Relaxed structures from a DFT study of interstitial H in amorphous In-Ga-Zn oxide (In:Ga:Zn = 2:3:1)

They can include metastable forms and reference structures, such as a clean host or a free molecule. Learned potentials proposed many of the starting structures, and made any amorphous part.

A periodic cell (Ga36In24O102Zn12), relaxed in r2SCAN:
174
Lattice="12.9499 0 0 0 12.9499 0 0 0 12.9499" pbc="T T T"
O 3.67 7.572 0.023
O 11.728 9.592 0.02
O 4.061 10.87 0.085
In 11.563 3.044 0.182
O 0.131 6.775 0.242
Ga 0.251 12.737 0.37
O 0.238 1.69 0.491
O 7.996 6.517 0.48
Zn 10.039 10.454 0.539
O 4.977 0.758 0.703
O 6.282 8.834 0.684
Zn 9.674 5.662 0.853
O 6.687 11.405 0.966
In 6.521 5.195 1.177
O 1.424 11.483 1.182
O 2.99 5.481 1.427
O 10.079 2.065 1.535
In 2.988 0.059 1.593
O 2.597 2.386 1.552
Ga 8.329 2.521 1.564
O 5.428 3.396 1.616
In 12.284 8.327 1.596
O 9.439 12.097 1.559
O 12.565 4.084 1.723
O 1.727 8.39 1.841
O 12.031 12.479 1.831
In 0.974 5.609 1.949
Ga 7.702 12.528 1.93
O 10.478 6.947 2.025
In 3.769 7.651 2.15
O 8.209 4.27 2.176
Ga 6.527 9.874 2.201
O 10.071 9.652 2.324
Ga 10.815 0.726 2.531
O 7.393 1.236 2.544
Zn 5.48 1.482 2.519
O 5.534 6.472 2.497
In 0.742 2.397 2.612
In 3.628 3.897 2.703
O 4.851 9.489 2.889
Ga 9.425 8.116 3.065
O 7.62 8.502 3.107
In 0.521 11.567 3.141
O 1.593 0.489 3.237
O 4.232 12.474 3.155
O 0.094 6.925 3.288
O 12.704 9.556 3.31
Ga 9.496 11.125 3.34
O 7.536 11.248 3.381
O 11.973 1.841 3.536
O 1.579 4.153 3.659
Zn 11.416 6.113 3.707
Ga 6.583 7.136 3.825
Ga 1.387 8.561 3.812
Ga 3.996 10.781 3.876
O 4.388 2.113 3.976
Ga 8.425 4.312 4.046
O 10.129 12.765 4.023
O 2.964 7.606 4.096
O 2.185 10.511 4.229
O 9.211 2.585 4.379
O 7.997 6.114 4.432
Zn 3.112 0.731 4.508
O 4.36 4.742 4.51
O 10.204 4.978 4.601
O 10.436 7.685 4.636
In 11.183 3.127 4.926
O 9.834 10.281 4.917
O 6.963 3.526 5.066
Ga 5.123 3.254 5.237
In 11.705 9.414 5.24
O 12.54 11.576 5.219
Zn 6.848 11.671 5.186
O 5.629 7.438 5.343
O 4.996 11.123 5.387
Ga 1.381 4.362 5.526
In 3.8 6.411 5.599
Ga 11.13 12.764 5.592
Ga 8.026 2.116 5.688
Ga 9.328 6.616 5.725
O 0.696 8.792 5.739
O 7.084 0.568 5.951
O 12.533 4.359 6.042
O 2.336 0.214 6.147
O 2.45 3.053 6.145
O 11.497 1.511 6.162
O 1.791 6.066 6.174
O 8.293 8.172 6.342
In 1.464 11.268 6.291
Ga 9.1 9.848 6.55
Ga 6.53 7.898 6.833
O 7.734 10.985 6.795
O 5.165 2.591 6.958
Ga 0.968 7.502 7.019
Ga 4.595 10.752 7.129
O 10.828 9.552 7.243
O 10.245 12.343 7.185
Ga 2.029 1.698 7.253
Zn 5.648 0.786 7.445
O 8.883 2.341 7.351
O 9.617 5.94 7.374
O 2.869 10.271 7.42
Zn 8.357 12.732 7.395
O 4.399 5.707 7.476
O 5.52 9.223 7.545
O 12.208 6.992 7.64
Ga 12.27 5.094 7.755
In 11.126 1.848 8.135
Ga 4.902 4.044 8.095
O 0.51 11.599 8.157
O 5.149 12.101 8.22
O 0.433 1.879 8.256
O 6.939 7.208 8.525
O 1.984 7.827 8.503
In 11.49 11.138 8.479
O 0.87 4.957 8.745
Ga 8.75 6.809 8.71
O 2.966 1.093 8.766
Ga 7.806 2.625 8.843
O 11.285 3.864 8.766
O 7.311 0.727 8.856
O 6.514 3.942 9.039
In 2.745 5.933 9.112
O 3.43 3.867 9.154
Ga 11.567 7.87 9.187
O 9.715 8.294 9.381
In 2.269 9.734 9.413
O 11.569 0.287 9.451
In 6.145 9.128 9.481
In 0.992 0.214 9.583
Zn 0.433 3.374 9.745
O 12.518 9.375 9.669
O 7.749 10.52 9.707
Zn 4.204 12.646 9.868
Ga 3.267 2.387 10.173
O 9.052 2.81 10.165
O 8.558 5.757 10.202
O 4.245 9.46 10.228
O 2.45 11.732 10.243
Ga 7.338 12.316 10.178
In 6.442 5.748 10.382
O 4.43 6.225 10.356
O 11.595 6.487 10.438
In 10.298 4.622 10.543
Ga 9.21 9.704 10.496
O 10.587 10.921 10.475
O 4.816 1.559 10.726
O 1.444 2.039 10.784
O 5.788 11.978 11.055
Ga 10.799 12.757 11.061
O 1.826 6.197 11.193
O 6.579 7.925 11.158
O 8.789 12.907 11.164
O 12.44 4.111 11.423
Ga 12.561 10.095 11.426
Ga 0.05 5.885 11.498
O 1.433 9.554 11.578
Ga 8.928 1.772 11.676
O 12.573 12.042 11.691
O 10.725 1.431 11.958
O 3.282 3.379 12.041
O 5.771 4.764 12.216
In 3.614 5.512 12.182
In 4.784 9.076 12.172
Zn 2.365 11.247 12.184
O 8.94 9.341 12.268
In 5.34 2.586 12.495
O 2.294 0.329 12.599
O 9.942 4.273 12.595
Ga 1.948 2.166 12.65
Zn 1.737 8.007 12.732
Ga 7.648 8.102 12.663
O 7.574 2.245 12.818
Ga 5.388 12.111 12.819
